Relaxed structures from a DFT study of SiH4 adsorbed on GaN(0001), with NH2 on three in four of the top Ga atoms and NH3 on the rest

They can include metastable forms and reference structures, such as a clean host or a free molecule. Learned potentials proposed many of the starting structures, and made any amorphous part.

A slab (Ga48H40N60Si), relaxed in r2SCAN+rVV10 with the first 57 atoms held:
149
Lattice="11.0056 0 0 -5.5028 9.5311 0 0 0 29" pbc="T T F"
H 1.828 0.011 5
H -0.904 1.588 5
H 1.828 3.165 5
H 7.331 3.188 5
H 4.598 4.766 5
H 7.33 6.342 5
H 1.827 6.365 5
H -0.904 7.942 5
H 1.828 9.52 5
N 7.339 0.003 6.02
N 4.586 1.588 5.954
N 10.085 1.588 6.02
N 1.836 3.18 6.02
N 7.339 3.174 6.02
N -0.917 4.766 5.954
N 4.582 4.766 6.02
N -3.667 6.357 6.02
N 1.836 6.351 6.02
N -0.921 7.942 6.02
N 4.586 7.943 5.954
N -3.667 9.528 6.02
Ga 3.708 0.068 6.603
Ga 0.917 1.588 6.64
Ga 6.341 1.589 6.604
Ga 3.708 3.109 6.603
Ga -1.795 3.245 6.604
Ga 0.839 4.766 6.603
Ga 6.42 4.766 6.64
Ga -1.795 6.286 6.603
Ga 3.708 6.422 6.603
Ga 0.917 7.943 6.64
Ga 6.342 7.943 6.603
Ga 3.708 9.463 6.604
N 3.668 0 8.56
N 9.171 0 8.56
N 0.917 1.589 8.56
N 6.42 1.589 8.56
N -1.834 3.177 8.56
N 3.668 3.177 8.56
N 0.917 4.766 8.56
N 6.42 4.766 8.56
N -1.834 6.354 8.56
N 3.668 6.354 8.56
N -4.586 7.943 8.56
N 0.917 7.943 8.56
Ga 1.834 0 9.198
Ga 7.337 0 9.198
Ga -0.917 1.589 9.198
Ga 4.586 1.589 9.198
Ga 1.834 3.177 9.198
Ga 7.337 3.177 9.198
Ga -0.917 4.766 9.198
Ga 4.586 4.766 9.198
Ga -3.668 6.354 9.198
Ga 1.834 6.354 9.198
Ga -0.917 7.943 9.198
Ga 4.586 7.943 9.198
N 1.836 0.003 11.145
N -0.912 1.585 11.137
N 4.586 1.586 11.146
N 1.83 3.172 11.136
N 7.337 3.183 11.137
N -0.919 4.766 11.146
N 4.592 4.765 11.136
N 1.832 6.36 11.136
N 7.334 6.354 11.144
N -0.915 7.94 11.145
N 4.588 7.944 11.146
N 1.829 9.528 11.138
Ga 9.164 0.004 11.783
Ga 0.917 1.587 11.804
Ga 6.427 1.592 11.781
Ga 3.664 3.181 11.775
Ga 9.172 3.169 11.781
Ga 0.923 4.767 11.777
Ga 6.422 4.766 11.802
Ga 3.666 6.349 11.776
Ga -1.839 6.356 11.792
Ga -4.582 7.947 11.792
Ga 0.917 7.944 11.804
Ga -1.833 9.525 11.791
N 9.156 0.005 13.724
N 0.917 1.586 13.743
N 6.432 1.599 13.722
N 3.662 3.184 13.713
N 9.175 3.161 13.722
N 0.927 4.767 13.714
N 6.423 4.767 13.741
N -1.845 6.35 13.746
N 3.665 6.345 13.714
N 0.915 7.944 13.744
N -4.584 7.954 13.747
N -1.825 9.524 13.745
Ga 4.592 1.602 14.284
Ga -0.908 4.753 14.286
Ga 4.571 7.941 14.287
Ga 1.844 0.015 14.406
Ga 7.323 0.003 14.4
Ga 10.093 1.575 14.399
Ga 1.832 3.179 14.392
Ga 7.347 3.188 14.397
Ga 4.586 4.761 14.385
Ga 1.837 6.355 14.393
Ga 7.32 6.355 14.406
Ga -0.91 7.927 14.405
N 7.175 0.076 16.313
N 1.986 0.167 16.308
N 10.103 1.418 16.313
N 4.642 1.699 16.275
N 1.733 3.201 16.304
N 7.479 3.283 16.309
N -0.851 4.662 16.277
N 4.611 4.686 16.301
N 1.902 6.432 16.306
N 7.118 6.401 16.309
N -0.852 7.73 16.308
N 4.46 7.946 16.279
H 4.687 2.702 16.537
H -0.003 4.12 16.537
H 3.566 7.485 16.542
H 5.482 1.185 16.59
H 3.783 1.289 16.65
H 1.844 2.227 16.592
H -1.717 4.192 16.59
H 5.406 5.273 16.571
H -0.778 5.612 16.65
H 1.003 6.831 16.587
H 4.485 8.933 16.588
H 8.032 0.456 16.707
H -0.069 1.87 16.679
H 9.347 1.974 16.703
H 7.366 2.356 16.711
H 2.551 3.655 16.7
H 6.679 3.792 16.675
H 3.813 5.196 16.669
H 1.873 5.497 16.704
H -3.665 7.305 16.707
H 5.244 7.411 16.66
H -1.748 7.478 16.706
H 1.647 8.66 16.682
H -2.855 9.046 16.71
H 1.118 0.097 16.829
H 7.621 5.693 16.831
H -0.486 8.52 16.828
H 3.472 3.415 18.971
H 5.902 3.447 18.959
H 4.66 5.526 19.185
Si 4.681 4.081 19.511
H 4.69 3.925 20.988

A slab (Ga48H40N60Si), relaxed in r2SCAN+rVV10 with the first 57 atoms held:
149
Lattice="11.0056 0 0 -5.5028 9.5311 0 0 0 29" pbc="T T F"
H 1.828 0.011 5
H -0.904 1.588 5
H 1.828 3.165 5
H 7.331 3.188 5
H 4.598 4.766 5
H 7.33 6.342 5
H 1.827 6.365 5
H -0.904 7.942 5
H 1.828 9.52 5
N 7.339 0.003 6.02
N 4.586 1.588 5.954
N 10.085 1.588 6.02
N 1.836 3.18 6.02
N 7.339 3.174 6.02
N -0.917 4.766 5.954
N 4.582 4.766 6.02
N -3.667 6.357 6.02
N 1.836 6.351 6.02
N -0.921 7.942 6.02
N 4.586 7.943 5.954
N -3.667 9.528 6.02
Ga 3.708 0.068 6.603
Ga 0.917 1.588 6.64
Ga 6.341 1.589 6.604
Ga 3.708 3.109 6.603
Ga -1.795 3.245 6.604
Ga 0.839 4.766 6.603
Ga 6.42 4.766 6.64
Ga -1.795 6.286 6.603
Ga 3.708 6.422 6.603
Ga 0.917 7.943 6.64
Ga 6.342 7.943 6.603
Ga 3.708 9.463 6.604
N 3.668 0 8.56
N 9.171 0 8.56
N 0.917 1.589 8.56
N 6.42 1.589 8.56
N -1.834 3.177 8.56
N 3.668 3.177 8.56
N 0.917 4.766 8.56
N 6.42 4.766 8.56
N -1.834 6.354 8.56
N 3.668 6.354 8.56
N -4.586 7.943 8.56
N 0.917 7.943 8.56
Ga 1.834 0 9.198
Ga 7.337 0 9.198
Ga -0.917 1.589 9.198
Ga 4.586 1.589 9.198
Ga 1.834 3.177 9.198
Ga 7.337 3.177 9.198
Ga -0.917 4.766 9.198
Ga 4.586 4.766 9.198
Ga -3.668 6.354 9.198
Ga 1.834 6.354 9.198
Ga -0.917 7.943 9.198
Ga 4.586 7.943 9.198
N 1.836 0.003 11.144
N -0.912 1.586 11.138
N 4.587 1.586 11.146
N 1.83 3.172 11.136
N 7.338 3.183 11.137
N -0.919 4.766 11.146
N 4.592 4.765 11.136
N 1.832 6.36 11.136
N 7.334 6.354 11.144
N -0.915 7.94 11.145
N 4.588 7.944 11.146
N 1.829 9.528 11.138
Ga 9.164 0.005 11.783
Ga 0.917 1.588 11.804
Ga 6.428 1.593 11.782
Ga 3.665 3.182 11.775
Ga 9.172 3.169 11.782
Ga 0.923 4.767 11.777
Ga 6.422 4.766 11.802
Ga 3.666 6.349 11.777
Ga -1.839 6.356 11.792
Ga -4.582 7.947 11.792
Ga 0.917 7.944 11.804
Ga -1.833 9.526 11.791
N 9.156 0.005 13.724
N 0.918 1.586 13.743
N 6.433 1.6 13.723
N 3.662 3.184 13.713
N 9.175 3.162 13.723
N 0.928 4.767 13.714
N 6.423 4.767 13.741
N -1.845 6.35 13.746
N 3.665 6.346 13.714
N 0.916 7.944 13.744
N -4.584 7.954 13.746
N -1.825 9.524 13.745
Ga 4.593 1.602 14.283
Ga -0.908 4.753 14.286
Ga 4.571 7.942 14.287
Ga 1.845 0.015 14.406
Ga 7.323 0.003 14.4
Ga 10.094 1.576 14.399
Ga 1.832 3.179 14.393
Ga 7.347 3.188 14.399
Ga 4.585 4.761 14.386
Ga 1.837 6.355 14.394
Ga 7.32 6.355 14.404
Ga -0.91 7.927 14.405
N 7.176 0.077 16.314
N 1.987 0.165 16.308
N 10.107 1.418 16.313
N 4.641 1.697 16.274
N 1.734 3.202 16.305
N 7.477 3.284 16.311
N -0.852 4.661 16.277
N 4.615 4.688 16.3
N 1.902 6.433 16.307
N 7.118 6.401 16.307
N -0.85 7.73 16.308
N 4.461 7.948 16.279
H 4.685 2.699 16.537
H -0.004 4.119 16.538
H 3.567 7.488 16.542
H 5.481 1.184 16.59
H 3.781 1.284 16.646
H 1.846 2.228 16.595
H -1.718 4.191 16.59
H 5.41 5.278 16.566
H 1.002 6.831 16.588
H 4.488 8.935 16.587
H 8.034 0.453 16.708
H -0.067 1.875 16.678
H 9.349 1.97 16.706
H 7.369 2.356 16.713
H 2.551 3.657 16.701
H 6.673 3.788 16.676
H 3.817 5.196 16.673
H 1.876 5.499 16.706
H -0.779 5.611 16.651
H -3.664 7.305 16.706
H 5.245 7.412 16.66
H -1.745 7.473 16.705
H 1.644 8.662 16.682
H -2.858 9.04 16.712
H 1.118 0.103 16.828
H 7.619 5.691 16.829
H -0.488 8.522 16.827
H 5.698 3.179 18.94
H 3.359 3.826 19.038
H 5.097 5.523 19.159
Si 4.726 4.134 19.52
H 4.752 4.003 20.999

A slab (Ga48H40N60Si), relaxed in r2SCAN+rVV10 with the first 57 atoms held:
149
Lattice="11.0056 0 0 -5.5028 9.5311 0 0 0 29" pbc="T T F"
H 1.828 0.011 5
H -0.904 1.588 5
H 1.828 3.165 5
H 7.331 3.188 5
H 4.598 4.766 5
H 7.33 6.342 5
H 1.827 6.365 5
H -0.904 7.942 5
H 1.828 9.52 5
N 7.339 0.003 6.02
N 4.586 1.588 5.954
N 10.085 1.588 6.02
N 1.836 3.18 6.02
N 7.339 3.174 6.02
N -0.917 4.766 5.954
N 4.582 4.766 6.02
N -3.667 6.357 6.02
N 1.836 6.351 6.02
N -0.921 7.942 6.02
N 4.586 7.943 5.954
N -3.667 9.528 6.02
Ga 3.708 0.068 6.603
Ga 0.917 1.588 6.64
Ga 6.341 1.589 6.604
Ga 3.708 3.109 6.603
Ga -1.795 3.245 6.604
Ga 0.839 4.766 6.603
Ga 6.42 4.766 6.64
Ga -1.795 6.286 6.603
Ga 3.708 6.422 6.603
Ga 0.917 7.943 6.64
Ga 6.342 7.943 6.603
Ga 3.708 9.463 6.604
N 3.668 0 8.56
N 9.171 0 8.56
N 0.917 1.589 8.56
N 6.42 1.589 8.56
N -1.834 3.177 8.56
N 3.668 3.177 8.56
N 0.917 4.766 8.56
N 6.42 4.766 8.56
N -1.834 6.354 8.56
N 3.668 6.354 8.56
N -4.586 7.943 8.56
N 0.917 7.943 8.56
Ga 1.834 0 9.198
Ga 7.337 0 9.198
Ga -0.917 1.589 9.198
Ga 4.586 1.589 9.198
Ga 1.834 3.177 9.198
Ga 7.337 3.177 9.198
Ga -0.917 4.766 9.198
Ga 4.586 4.766 9.198
Ga -3.668 6.354 9.198
Ga 1.834 6.354 9.198
Ga -0.917 7.943 9.198
Ga 4.586 7.943 9.198
N 1.836 0.003 11.145
N -0.912 1.586 11.138
N 4.586 1.587 11.146
N 1.83 3.172 11.136
N 7.337 3.183 11.137
N -0.919 4.766 11.146
N 4.592 4.765 11.136
N 1.832 6.36 11.136
N 7.334 6.354 11.145
N -0.916 7.94 11.144
N 4.588 7.944 11.146
N 1.829 9.529 11.137
Ga 9.164 0.005 11.781
Ga 0.917 1.588 11.804
Ga 6.427 1.593 11.781
Ga 3.664 3.182 11.777
Ga 9.171 3.169 11.783
Ga 0.923 4.766 11.776
Ga 6.421 4.766 11.804
Ga 3.667 6.349 11.775
Ga -1.839 6.356 11.792
Ga -4.581 7.947 11.791
Ga 0.916 7.944 11.802
Ga -1.833 9.526 11.792
N 9.156 0.005 13.723
N 0.917 1.587 13.744
N 6.432 1.6 13.722
N 3.662 3.185 13.714
N 9.175 3.161 13.724
N 0.927 4.767 13.714
N 6.422 4.767 13.743
N -1.845 6.35 13.747
N 3.666 6.345 13.713
N 0.915 7.945 13.741
N -4.583 7.954 13.745
N -1.825 9.524 13.746
Ga 4.592 1.603 14.286
Ga -0.908 4.753 14.287
Ga 4.571 7.941 14.284
Ga 1.845 0.015 14.405
Ga 7.323 0.003 14.397
Ga 10.093 1.575 14.4
Ga 1.833 3.179 14.393
Ga 7.346 3.188 14.399
Ga 4.585 4.762 14.392
Ga 1.838 6.356 14.385
Ga 7.32 6.356 14.406
Ga -0.909 7.927 14.405
N 7.175 0.07 16.309
N 1.986 0.163 16.308
N 10.104 1.41 16.313
N 4.643 1.697 16.277
N 1.734 3.197 16.307
N 7.477 3.276 16.313
N -0.858 4.655 16.279
N 4.616 4.665 16.303
N 1.889 6.416 16.301
N 7.117 6.403 16.308
N -0.849 7.729 16.308
N 4.462 7.936 16.275
H 4.689 2.702 16.538
H -0.012 4.112 16.543
H 3.571 7.474 16.537
H 5.483 1.182 16.59
H 3.784 1.285 16.65
H 1.838 2.219 16.588
H -1.725 4.184 16.588
H 5.404 5.25 16.592
H 0.984 6.811 16.57
H 5.248 7.397 16.648
H 4.487 8.92 16.591
H 8.034 0.436 16.711
H -0.069 1.862 16.682
H 9.347 1.962 16.708
H 7.374 2.344 16.704
H 2.557 3.64 16.704
H 6.668 3.771 16.678
H 3.813 5.146 16.7
H 1.847 5.47 16.67
H -0.786 5.602 16.66
H -3.656 7.303 16.709
H -1.743 7.47 16.706
H 1.632 8.654 16.676
H -2.85 9.044 16.706
H 1.119 0.086 16.828
H 7.61 5.686 16.829
H -0.486 8.518 16.831
H 3.521 5.991 18.97
H 2.382 8.137 18.957
H 1.1 6.082 19.187
Si 2.376 6.762 19.51
H 2.512 6.843 20.987

A slab (Ga48H40N60Si), relaxed in r2SCAN+rVV10 with the first 57 atoms held:
149
Lattice="11.0056 0 0 -5.5028 9.5311 0 0 0 29" pbc="T T F"
H 1.828 0.011 5
H -0.904 1.588 5
H 1.828 3.165 5
H 7.331 3.188 5
H 4.598 4.766 5
H 7.33 6.342 5
H 1.827 6.365 5
H -0.904 7.942 5
H 1.828 9.52 5
N 7.339 0.003 6.02
N 4.586 1.588 5.954
N 10.085 1.588 6.02
N 1.836 3.18 6.02
N 7.339 3.174 6.02
N -0.917 4.766 5.954
N 4.582 4.766 6.02
N -3.667 6.357 6.02
N 1.836 6.351 6.02
N -0.921 7.942 6.02
N 4.586 7.943 5.954
N -3.667 9.528 6.02
Ga 3.708 0.068 6.603
Ga 0.917 1.588 6.64
Ga 6.341 1.589 6.604
Ga 3.708 3.109 6.603
Ga -1.795 3.245 6.604
Ga 0.839 4.766 6.603
Ga 6.42 4.766 6.64
Ga -1.795 6.286 6.603
Ga 3.708 6.422 6.603
Ga 0.917 7.943 6.64
Ga 6.342 7.943 6.603
Ga 3.708 9.463 6.604
N 3.668 0 8.56
N 9.171 0 8.56
N 0.917 1.589 8.56
N 6.42 1.589 8.56
N -1.834 3.177 8.56
N 3.668 3.177 8.56
N 0.917 4.766 8.56
N 6.42 4.766 8.56
N -1.834 6.354 8.56
N 3.668 6.354 8.56
N -4.586 7.943 8.56
N 0.917 7.943 8.56
Ga 1.834 0 9.198
Ga 7.337 0 9.198
Ga -0.917 1.589 9.198
Ga 4.586 1.589 9.198
Ga 1.834 3.177 9.198
Ga 7.337 3.177 9.198
Ga -0.917 4.766 9.198
Ga 4.586 4.766 9.198
Ga -3.668 6.354 9.198
Ga 1.834 6.354 9.198
Ga -0.917 7.943 9.198
Ga 4.586 7.943 9.198
N 1.836 0.003 11.144
N -0.912 1.586 11.137
N 4.586 1.587 11.146
N 1.83 3.172 11.136
N 7.337 3.183 11.137
N -0.919 4.766 11.146
N 4.592 4.765 11.136
N 1.832 6.36 11.136
N 7.334 6.354 11.144
N -0.915 7.94 11.144
N 4.588 7.944 11.146
N 1.829 9.528 11.138
Ga 9.165 0.004 11.781
Ga 0.917 1.587 11.804
Ga 6.427 1.593 11.781
Ga 3.664 3.182 11.777
Ga 9.171 3.169 11.782
Ga 0.923 4.767 11.777
Ga 6.421 4.766 11.804
Ga 3.666 6.349 11.777
Ga -1.84 6.356 11.791
Ga -4.581 7.947 11.792
Ga 0.916 7.943 11.802
Ga -1.833 9.526 11.791
N 9.157 0.005 13.722
N 0.917 1.586 13.744
N 6.431 1.601 13.722
N 3.662 3.186 13.714
N 9.175 3.161 13.723
N 0.927 4.768 13.715
N 6.422 4.767 13.743
N -1.845 6.35 13.745
N 3.665 6.345 13.715
N 0.915 7.943 13.741
N -4.584 7.954 13.746
N -1.825 9.524 13.745
Ga 4.591 1.603 14.284
Ga -0.908 4.754 14.286
Ga 4.571 7.941 14.286
Ga 1.845 0.014 14.406
Ga 7.322 0.003 14.393
Ga 10.093 1.575 14.4
Ga 1.832 3.179 14.393
Ga 7.346 3.189 14.398
Ga 4.585 4.763 14.393
Ga 1.837 6.356 14.393
Ga 7.32 6.356 14.405
Ga -0.91 7.927 14.404
N 7.195 0.064 16.31
N 1.99 0.164 16.308
N 10.105 1.416 16.315
N 4.646 1.7 16.275
N 1.733 3.196 16.306
N 7.482 3.277 16.311
N -0.851 4.662 16.277
N 4.622 4.666 16.305
N 1.903 6.435 16.306
N 7.121 6.402 16.308
N -0.845 7.729 16.305
N 4.469 7.936 16.279
H 4.691 2.705 16.536
H -0.004 4.119 16.538
H 3.577 7.472 16.542
H 5.484 1.188 16.59
H 1.846 2.218 16.587
H -1.718 4.192 16.59
H 5.414 5.248 16.588
H -0.778 5.612 16.649
H 0.999 6.824 16.588
H 5.257 7.397 16.647
H 4.495 8.919 16.595
H 8.065 0.436 16.683
H 3.79 1.286 16.652
H -0.063 1.864 16.678
H 9.354 1.976 16.709
H 7.388 2.344 16.705
H 2.553 3.647 16.702
H 6.673 3.767 16.683
H 3.823 5.152 16.703
H 1.887 5.5 16.704
H -3.648 7.302 16.707
H -1.738 7.483 16.712
H 1.682 8.64 16.659
H -2.843 9.049 16.706
H 1.124 0.083 16.83
H 7.618 5.686 16.825
H -0.466 8.512 16.826
H -0.196 9.44 18.942
H 6.862 1.768 19.006
H 2.177 9.019 19.235
Si 6.567 0.417 19.537
H 6.393 0.505 21.008
